Relaxed structures from a DFT study of one In atom on free-standing monolayer 1H-MoSe2 with two Se vacancies, one in each face and as close as they can be

They can include metastable forms and reference structures, such as a clean host or a free molecule. Learned potentials proposed many of the starting structures, and made any amorphous part.

A slab (InMo27Se52, net moment 1 μB), relaxed in r2SCAN+rVV10:
80
Lattice="14.8664 8.5831 0 -14.8664 8.5831 0 0 0 17" pbc="T T F"
Se 1.576 2.722 5.74
Se -1.6 2.759 5.737
Se 4.932 2.848 5.734
Se -9.935 5.735 5.734
Se -6.612 5.721 5.737
Se -3.295 5.687 5.742
Se -0.002 5.696 5.734
Se 3.284 5.681 5.736
Se 6.612 5.727 5.746
Se -11.722 8.588 5.74
Se -8.306 8.588 5.736
Se -4.958 8.584 5.745
Se -1.657 8.579 5.743
Se 1.648 8.581 5.737
Se 4.954 8.581 5.745
Se -6.601 11.447 5.746
Se 6.601 11.443 5.743
Se 9.924 11.429 5.749
Se -0.007 11.464 5.749
Se 3.277 11.471 5.741
Se 1.59 14.402 5.737
Se 9.957 5.749 5.78
Se 8.298 8.591 5.752
Se 11.722 8.61 5.808
Se -3.278 11.475 5.753
Se -1.549 14.43 5.808
Mo 1.376 0.794 7.387
Mo -1.378 0.925 7.42
Mo -6.607 3.813 7.397
Mo -3.283 3.772 7.401
Mo -0.007 3.778 7.393
Mo 3.268 3.756 7.388
Mo 6.596 3.809 7.395
Mo -8.278 6.677 7.389
Mo -4.951 6.663 7.394
Mo -1.649 6.657 7.394
Mo 1.643 6.66 7.389
Mo 4.937 6.66 7.393
Mo 8.265 6.692 7.409
Mo 11.618 6.708 7.443
Mo -9.98 9.536 7.388
Mo -6.631 9.53 7.394
Mo -3.302 9.547 7.403
Mo -0.001 9.539 7.397
Mo 3.295 9.548 7.393
Mo 6.617 9.535 7.402
Mo 9.949 9.547 7.416
Mo -4.939 12.396 7.409
Mo -1.625 12.427 7.416
Mo 1.625 12.438 7.401
Mo 4.941 12.411 7.393
Mo 3.268 15.273 7.393
Mo 0.113 15.512 7.421
Se 1.58 2.722 9.036
Se 4.926 2.845 9.045
Se -9.93 5.737 9.047
Se -6.616 5.727 9.047
Se -3.295 5.695 9.05
Se 0.003 5.699 9.048
Se 3.279 5.677 9.042
Se 6.591 5.72 9.05
Se -11.72 8.591 9.036
Se -8.311 8.585 9.043
Se -4.965 8.577 9.046
Se 1.651 8.574 9.047
Se 4.945 8.579 9.046
Se -6.618 11.433 9.05
Se 3.284 11.466 9.049
Se 6.596 11.451 9.049
Se -1.593 2.79 9.071
Se -4.951 2.869 9.059
Se 9.907 5.72 9.061
Se -1.652 8.571 9.05
Se 8.278 8.597 9.068
Se 11.713 8.652 9.054
Se 0.009 11.446 9.059
Se -3.283 11.455 9.068
Se -1.517 14.402 9.054
Se 1.62 14.393 9.071
In 11.62 6.709 11.266

A slab (InMo27Se52, net moment 1 μB), relaxed in r2SCAN+rVV10:
80
Lattice="14.8664 8.5831 0 -14.8664 8.5831 0 0 0 17" pbc="T T F"
Se -1.608 2.803 6.208
Se 1.573 2.756 6.227
Se -4.942 2.879 6.214
Se 4.926 2.869 6.219
Se -3.302 5.724 6.215
Se -0.003 5.723 6.215
Se 3.289 5.702 6.22
Se 6.614 5.744 6.218
Se -9.939 5.758 6.216
Se -6.618 5.751 6.216
Se 9.95 5.768 6.217
Se -11.734 8.612 6.236
Se -8.313 8.615 6.221
Se -4.966 8.613 6.218
Se -1.656 8.603 6.214
Se 1.653 8.596 6.214
Se 4.962 8.598 6.218
Se 8.306 8.613 6.219
Se 11.72 8.632 6.236
Se -6.608 11.474 6.218
Se -3.281 11.496 6.215
Se 0.001 11.474 6.21
Se 3.289 11.479 6.213
Se 6.605 11.467 6.216
Se -1.565 14.43 6.226
Se 1.598 14.4 6.208
Mo -1.392 0.948 7.867
Mo 1.354 0.852 7.881
Mo -6.605 3.838 7.87
Mo -3.288 3.808 7.871
Mo -0.013 3.805 7.877
Mo 3.268 3.783 7.875
Mo 6.596 3.833 7.873
Mo -11.61 6.706 7.875
Mo -8.284 6.702 7.871
Mo -4.957 6.696 7.869
Mo -1.653 6.687 7.87
Mo 1.645 6.681 7.871
Mo 4.949 6.682 7.87
Mo 8.285 6.703 7.87
Mo 11.621 6.726 7.872
Mo -9.986 9.561 7.875
Mo -6.631 9.562 7.87
Mo -3.303 9.575 7.869
Mo 0 9.559 7.868
Mo 3.303 9.562 7.868
Mo 6.626 9.556 7.87
Mo 9.973 9.572 7.871
Mo -4.941 12.439 7.87
Mo 1.631 12.444 7.867
Mo 4.943 12.429 7.869
Mo -1.617 12.457 7.867
Mo 0.065 15.49 7.857
Se -1.611 2.81 9.538
Se 1.576 2.771 9.529
Se -4.946 2.882 9.526
Se 4.933 2.873 9.529
Se -3.302 5.727 9.524
Se -0.004 5.73 9.529
Se 3.29 5.709 9.524
Se 6.615 5.746 9.523
Se -9.936 5.754 9.527
Se -6.617 5.751 9.524
Se 9.948 5.766 9.524
Se -11.724 8.609 9.517
Se -8.307 8.613 9.523
Se -4.964 8.613 9.521
Se -1.656 8.604 9.522
Se 1.653 8.598 9.523
Se 4.961 8.6 9.521
Se 8.303 8.613 9.522
Se 11.72 8.635 9.503
Se -6.605 11.473 9.523
Se -3.281 11.496 9.521
Se 0.001 11.471 9.523
Se 3.288 11.479 9.523
Se 6.604 11.467 9.523
Se -1.557 14.429 9.505
Se 1.594 14.396 9.527
In -0.006 0.035 10.792

A slab (InMo27Se52, net moment 1 μB), relaxed in r2SCAN+rVV10:
80
Lattice="14.8664 8.5831 0 -14.8664 8.5831 0 0 0 17" pbc="T T F"
Se -8.016 8.439 6.745
Se -1.704 2.764 6.824
Se 1.626 2.943 6.825
Se -6.533 5.629 6.829
Se -3.282 5.674 6.84
Se 6.532 5.683 6.846
Se 3.254 5.901 6.758
Se -11.305 8.465 6.784
Se -4.876 8.543 6.842
Se 8.179 8.54 6.831
Se 11.457 8.511 6.768
Se -1.644 8.59 6.834
Se 4.909 8.627 6.845
Se 1.602 8.659 6.836
Se -6.641 11.409 6.845
Se -3.332 11.444 6.84
Se 6.589 11.423 6.835
Se -0.04 11.512 6.849
Se 3.249 11.503 6.844
Se -1.745 14.34 6.776
Se -0.026 5.717 6.854
Se 9.837 5.692 6.855
Se -10.02 11.362 6.915
Se 9.894 11.371 6.853
Se 5.008 14.267 6.856
Se 1.563 14.443 6.859
In 0.65 0.611 8.498
Mo -3.317 3.762 8.501
Mo -0.116 3.789 8.5
Mo 3.199 4.166 8.5
Mo -8.132 6.605 8.5
Mo -4.913 6.622 8.5
Mo 8.171 6.648 8.5
Mo -1.659 6.68 8.5
Mo 4.898 6.713 8.5
Mo 11.502 6.668 8.5
Mo 1.626 6.756 8.5
Mo -9.524 9.244 8.5
Mo 9.833 9.445 8.501
Mo 12.928 9.437 8.501
Mo -6.527 9.481 8.5
Mo -3.273 9.535 8.5
Mo 6.569 9.534 8.5
Mo -0.034 9.592 8.5
Mo 3.253 9.592 8.5
Mo -11.817 10.227 8.5
Mo 8.259 12.334 8.5
Mo -8.298 12.36 8.5
Mo -5 12.363 8.5
Mo -1.715 12.444 8.5
Mo 4.948 12.38 8.5
Mo 1.598 12.479 8.5
Mo -0.254 15.237 8.5
Mo 3.343 15.22 8.5
Se -0.026 5.717 10.146
Se 9.837 5.692 10.146
Se -10.02 11.362 10.085
Se 9.893 11.371 10.148
Se 5.008 14.267 10.144
Se 1.562 14.443 10.141
Se -1.704 2.764 10.177
Se 1.626 2.944 10.176
Se -6.533 5.629 10.171
Se -3.282 5.675 10.16
Se 6.533 5.683 10.155
Se 3.254 5.901 10.243
Se -11.305 8.465 10.216
Se -4.876 8.543 10.158
Se 8.179 8.54 10.17
Se 11.457 8.511 10.233
Se -1.644 8.59 10.166
Se 4.909 8.627 10.155
Se 1.602 8.659 10.164
Se -6.641 11.409 10.155
Se -3.332 11.444 10.16
Se 6.588 11.423 10.166
Se -0.04 11.512 10.151
Se 3.249 11.503 10.156
Se -1.745 14.339 10.224
Se -8.015 8.44 10.255
